Relaxed surfaces of InAlO2 (R-3m)

Miller indices refer to the conventional cell with roughly a = 2.9 Å, c = 19.4 Å. A slab's termination, or an adsorbate's site, needn't be the most stable one. Unless it was free, the lattice is the bulk crystal's, which may come from another functional.

A (01-12) slab (6 Al, 6 In and 12 O atoms), relaxed in r2SCAN:
24
Lattice="2.8974 0 0 0 6.6556 0 0 0 27.6196" pbc="T T F"
O 0 3.132 7.246
In 0 5.35 7.328
Al 1.449 2.187 7.908
O 0 0.95 8.31
O 1.449 2.59 9.705
In 1.449 4.856 10.016
Al 0 1.429 10.203
O 1.449 0.303 10.755
O 0 1.943 12.056
In 0 4.144 12.546
Al 1.449 0.809 12.612
O 0 6.321 13.161
O 1.449 1.315 14.458
Al 0 0.171 15.008
In 1.449 3.492 15.074
O 1.449 5.693 15.564
O 0 0.677 16.864
Al 1.449 6.207 17.417
In 0 2.78 17.604
O 0 5.045 17.915
O 1.449 0.03 19.31
Al 0 5.449 19.712
In 1.449 2.286 20.292
O 1.449 4.503 20.374

A (10-11) slab (12 Al, 12 In and 24 O atoms), relaxed in r2SCAN:
48
Lattice="5.7947 0 0 -1.4487 6.4961 0 0 0 29.2698" pbc="T T F"
In 0 5.509 6.42
O 4.416 4.148 7.5
O 1.379 4.151 7.502
Al 2.897 3.668 8.452
Al 0.001 3.535 8.573
In 1.45 0.372 9.359
In 4.343 0.379 9.439
O 1.464 2.617 9.376
O 4.332 2.618 9.374
O 0 4.634 10.038
O 2.898 4.653 9.998
Al 1.453 3.765 10.952
Al 4.342 3.769 10.953
O 0 2.907 11.867
O 2.898 2.918 11.86
In 0.003 0.647 12.053
In 2.893 0.644 12.052
O 1.451 4.917 12.465
O 4.345 4.917 12.466
Al 0 4.064 13.403
Al 2.897 4.068 13.405
O 1.45 3.211 14.338
O 4.345 3.212 14.341
In 1.449 0.968 14.629
In 4.346 0.971 14.64
O 0.001 5.222 14.929
O 2.896 5.223 14.931
Al 1.449 4.366 15.864
Al 4.346 4.37 15.867
O 0.001 3.517 16.804
O 2.895 3.518 16.805
In -0.003 1.291 17.217
In 2.902 1.294 17.218
O 1.448 5.516 17.41
O 4.346 5.528 17.402
Al 0.004 4.666 18.317
Al 2.893 4.669 18.318
O 4.346 3.801 19.231
O 1.448 3.781 19.272
In 1.452 1.56 19.831
In 4.344 1.566 19.91
O 0.014 5.816 19.896
O 2.882 5.818 19.894
Al 4.345 4.9 20.696
Al 1.449 4.766 20.818
O -0.07 4.287 21.77
O 2.967 4.284 21.768
In 4.346 2.925 22.85

A (01-18) slab (7 Al, 7 In and 14 O atoms), relaxed in r2SCAN:
28
Lattice="2.8974 0 0 0 9.2882 0 0 0 25.005" pbc="T T F"
In 1.449 8.704 6.761
O 0 1.42 7.231
O 0 3.88 7.355
Al 1.449 2.786 7.496
In 0 5.802 8.599
O 1.449 9.032 8.911
Al 0 1 9.15
O 1.449 2.24 9.243
O 0 7.188 10.623
In 1.449 4.032 10.72
Al 1.449 8.415 10.747
O 0 0.423 10.903
O 1.449 5.454 12.408
In 0 2.058 12.502
Al 0 6.702 12.502
O 1.449 7.95 12.597
O 0 3.693 14.102
In 1.449 0.084 14.285
Al 1.449 4.989 14.258
O 0 6.216 14.382
O 1.449 1.875 15.762
Al 0 3.115 15.855
O 1.449 4.372 16.094
In 0 7.602 16.406
Al 1.449 1.33 17.509
O 0 0.236 17.65
O 0 2.696 17.774
In 1.449 4.7 18.244
